Relaxed surfaces of CsInH4 (Pnma)

Miller indices refer to the conventional cell with roughly a = 10.2 Å, b = 6.3 Å, c = 8.2 Å. A slab's termination, or an adsorbate's site, needn't be the most stable one. Unless it was free, the lattice is the bulk crystal's, which may come from another functional.

A (001) slab (8 Cs, 32 H and 8 In atoms), relaxed in r2SCAN:
48
Lattice="6.2138 0 0 0 10.1854 0 0 0 31.8748" pbc="T T F"
H 1.553 8.246 8.166
H 1.553 0.991 8.722
Cs 4.66 6.925 9.243
H 0.087 4.327 9.324
H 3.02 4.327 9.324
In 1.553 9.545 9.364
In 1.553 4.462 10.307
H 0.121 9.319 10.405
H 2.986 9.319 10.405
Cs 4.66 1.875 10.543
H 1.553 6.059 11.085
H 1.553 3.139 11.486
H 4.66 7.033 12.253
H 4.66 4.112 12.694
Cs 1.553 8.32 13.206
H 3.231 0.816 13.352
H 6.089 0.816 13.352
In 4.66 5.714 13.432
In 4.66 0.632 14.394
H 3.229 5.902 14.466
H 6.092 5.902 14.466
Cs 1.553 3.231 14.597
H 4.66 9.213 15.126
H 4.66 1.95 15.57
H 1.553 8.236 16.305
H 1.553 0.972 16.749
Cs 4.66 6.954 17.277
H 0.122 4.284 17.409
H 2.985 4.284 17.409
In 1.553 9.554 17.481
In 1.553 4.472 18.443
H 0.124 9.37 18.523
H 2.983 9.37 18.523
Cs 4.66 1.865 18.669
H 1.553 6.074 19.18
H 1.553 3.153 19.622
H 4.66 7.046 20.388
H 4.66 4.127 20.79
Cs 1.553 8.311 21.332
H 3.228 0.866 21.47
H 6.093 0.866 21.47
In 4.66 5.723 21.568
In 4.66 0.64 22.511
Cs 1.553 3.26 22.632
H 3.194 5.858 22.551
H 6.127 5.858 22.551
H 4.66 9.194 23.152
H 4.66 1.939 23.709

A (210) slab (12 Cs, 48 H and 12 In atoms), relaxed in r2SCAN:
72
Lattice="8.1208 0 0 0 16.0683 0 0 0 27.6777" pbc="T T F"
H 4.897 4.52 8.328
H 7.284 12.555 8.328
H 6.699 6.854 8.634
H 5.482 14.889 8.634
H 1.262 3.322 9.261
H 2.799 11.356 9.261
H 3.482 1.404 9.38
In 5.631 5.678 9.419
H 0.578 9.438 9.38
In 6.551 13.712 9.419
Cs 6.508 1.734 9.53
Cs 5.673 9.768 9.53
In 2.324 2.361 10.301
In 1.736 10.396 10.301
Cs 1.342 6.332 10.354
H 4.433 6.606 10.351
Cs 2.718 14.366 10.354
H 7.748 14.64 10.351
H 6.631 4.772 10.592
H 5.55 12.807 10.592
H 1.279 1.195 11.16
H 2.781 9.229 11.16
H 3.115 3.421 11.483
H 0.946 11.455 11.483
H 7.428 7.91 12.065
H 4.754 15.944 12.065
H 6.496 2.103 12.602
H 5.685 10.137 12.602
In 5.466 0.853 13.343
H 0.231 4.866 13.297
H 2.468 6.669 13.311
In 6.715 8.887 13.343
H 3.83 12.9 13.297
H 1.592 14.703 13.311
Cs 5.25 4.91 13.409
Cs 6.931 12.944 13.409
Cs 1.19 1.619 14.269
In 1.406 5.676 14.334
Cs 2.871 9.653 14.269
In 2.654 13.71 14.334
H 4.291 1.663 14.381
H 5.652 7.894 14.366
H 7.89 9.697 14.381
H 6.529 15.929 14.366
H 2.436 4.426 15.076
H 1.625 12.46 15.076
H 0.693 6.654 15.612
H 3.367 14.688 15.612
H 7.175 3.108 16.194
H 5.006 11.142 16.194
H 5.339 5.334 16.518
H 6.842 13.369 16.518
H 2.57 1.757 17.086
H 1.49 9.791 17.086
Cs 5.403 0.197 17.324
H 3.688 7.958 17.327
Cs 6.779 8.231 17.324
H 0.373 15.992 17.327
In 6.385 4.168 17.377
In 5.797 12.202 17.377
Cs 2.448 4.795 18.148
Cs 1.612 12.829 18.148
In 1.57 0.851 18.259
H 7.543 5.125 18.298
In 2.49 8.886 18.259
H 4.638 13.159 18.298
H 5.322 3.207 18.417
H 6.859 11.241 18.417
H 1.422 7.709 19.043
H 2.639 15.743 19.043
H 0.837 2.009 19.35
H 3.224 10.043 19.35

A (211) slab (12 Cs, 48 H and 12 In atoms), relaxed in r2SCAN:
72
Lattice="10.2254 0 0 -2.6733 14.1829 0 0 0 27.692" pbc="T T F"
H 5.004 13.636 8.286
H 2.881 7.806 8.693
H 0.207 0.12 9.106
H 6.263 8.031 9.067
Cs 4 10.589 9.589
In 6.047 14.174 9.583
H 3.862 5.204 9.704
H 4.329 1.709 9.798
In 2.896 6.658 10.021
H 8.273 1.542 10.321
Cs 1.341 2.913 10.25
H -1.352 8.681 10.293
H 1.999 12.994 10.286
H 1.26 6.037 10.37
In 7.167 8.283 10.542
Cs -1.187 11.761 10.718
H 6.016 12.9 10.844
In 4.315 0.392 10.981
Cs 6.249 3.915 11.066
H 6.456 9.694 11.393
H 3.472 7.504 11.483
H 2.642 0.319 11.614
H 1.295 10.173 11.581
H 7.097 6.909 11.669
H 9.378 4.282 12.135
H 5.38 0.834 12.322
H 3.081 3.516 12.703
H 3.793 11.055 12.677
Cs 0.043 7.236 12.905
In 2.096 10.71 13.067
H 0.169 1.871 13.308
H -2.088 12.601 13.486
In 9.352 3.264 13.598
Cs 5.108 13.711 13.701
H 7.675 2.72 13.822
H 1.291 12.095 13.796
H 5.224 5.041 13.869
H -1.291 9.849 13.896
Cs 5.117 8.233 13.991
In 3.547 4.497 14.094
H 2.088 9.343 14.206
H 2.504 5.89 14.384
In -2.096 11.234 14.625
Cs 2.631 0.525 14.787
H -0.407 4.245 14.989
H 6.433 10.889 15.014
H 7.519 6.927 15.37
H 3.521 3.479 15.557
H 5.802 0.852 16.023
H 0.031 7.442 16.078
H -1.295 11.771 16.111
H 9.427 0.257 16.209
H 3.769 12.25 16.299
Cs 6.65 3.846 16.626
In 8.584 7.369 16.711
H 4.21 9.044 16.848
Cs 1.187 10.183 16.974
In 3.058 13.661 17.15
H 1.413 1.724 17.322
Cs 1.332 4.848 17.441
H 4.626 6.219 17.371
H 8.227 8.95 17.406
H 1.352 13.263 17.399
In 10.003 1.103 17.671
H 8.569 6.052 17.894
H 9.037 2.557 17.988
In 4.178 7.77 18.109
Cs 6.225 11.355 18.103
H 2.466 7.641 18.586
H 3.962 13.913 18.625
H 7.344 14.138 18.999
H 5.221 8.308 19.406

A (110) slab (8 Cs, 32 H and 8 In atoms), relaxed in r2SCAN:
48
Lattice="8.1208 0 0 0 11.9312 0 0 0 28.5837" pbc="T T F"
H 6.73 0.489 8.275
H 4.908 10.141 8.81
In 5.645 11.626 9.405
Cs 1.336 0.498 9.994
H 1.351 9.293 9.98
H 4.428 0.788 10.089
H 5.673 4.939 10.745
Cs 6.586 7.983 10.715
H 6.683 11.126 10.797
H 3.594 7.616 10.867
H 7.752 2.863 11.112
In 2.371 8.794 11.337
In 6.751 4.095 11.864
H 3.052 10.231 12.117
H 1.305 7.957 12.5
H 2.55 1.909 12.572
H 7.79 5.326 12.636
Cs 2.832 5.059 12.746
H 5.739 3.41 13.161
H 0.257 0.32 13.269
Cs 5.289 0.299 13.332
H 6.549 9.305 13.521
In 1.485 1.408 13.909
H 4.922 6.951 13.885
H 0.862 2.856 14.699
In 5.545 8.398 14.675
H 2.488 0.501 15.063
Cs 1.229 9.507 15.251
H 4.318 9.487 15.315
H 1.678 6.397 15.423
Cs 6.892 4.748 15.837
H 3.73 4.48 15.948
H 6.611 7.898 16.011
H 5.365 1.85 16.084
H 7.112 11.506 16.467
In 2.69 5.712 16.719
In 6.431 1.013 17.246
H 3.691 6.944 17.472
H 7.654 2.19 17.717
H 1.612 4.867 17.839
H 2.623 10.611 17.787
Cs 2.525 1.824 17.869
H 0.367 9.018 18.495
H 5.412 0.513 18.604
Cs 5.396 9.308 18.59
In 1.585 10.112 19.179
H 0.848 11.596 19.774
H 2.67 9.318 20.308
